Relaxed structures: antimonene on WSTe

In the stack, the two sheets are strained by up to about 3% to share a cell.

The stack (S13Sb18Te13W13), relaxed in r2SCAN+rVV10:
57
Lattice="12.1464 0 0 -6.0732 10.5191 0 0 0 22.9867" pbc="T T F"
S 7.007 0.269 7.007
S 3.738 1.079 7.006
S 0.468 1.888 7.005
S 9.343 2.698 7.005
S 6.073 3.506 7.008
S 2.803 4.316 7.007
S -0.466 5.127 7.008
S 8.41 5.934 7.007
S 5.139 6.742 7.006
S 1.866 7.552 7.008
S -1.401 8.36 7.008
S -4.671 9.169 7.006
S 4.204 9.98 7.005
W 0 -0.001 8.471
W 8.876 0.81 8.473
W 5.606 1.618 8.477
W 2.337 2.427 8.476
W -0.933 3.237 8.474
W 7.943 4.046 8.477
W 4.671 4.855 8.478
W 1.402 5.664 8.478
W -1.868 6.473 8.478
W 7.007 7.281 8.476
W 3.736 8.092 8.475
W 0.467 8.902 8.478
W -2.803 9.709 8.477
Te 7.009 0.272 10.366
Te 3.736 1.077 10.367
Te 0.468 1.884 10.359
Te 9.348 2.697 10.362
Te 6.074 3.507 10.369
Te 2.803 4.314 10.368
Te -0.465 5.123 10.368
Te 8.41 5.933 10.369
Te 5.136 6.745 10.367
Te 1.868 7.555 10.368
Te -1.402 8.361 10.37
Te -4.676 9.169 10.363
Te 4.204 9.983 10.358
Sb 4.36 2.509 14.348
Sb -1.716 6.016 14.347
Sb 2.334 6.013 14.348
Sb 6.384 6.013 14.349
Sb 0.309 9.518 14.348
Sb 0.309 2.512 14.354
Sb 8.404 2.508 14.351
Sb -3.734 9.521 14.351
Sb 4.36 9.517 14.355
Sb 0.311 0.17 15.99
Sb 4.361 0.171 15.99
Sb 8.406 0.169 15.99
Sb -1.716 3.678 15.99
Sb 2.336 3.677 15.991
Sb 6.382 3.677 15.992
Sb -3.739 7.183 15.99
Sb 0.309 7.182 15.989
Sb 4.359 7.18 15.991
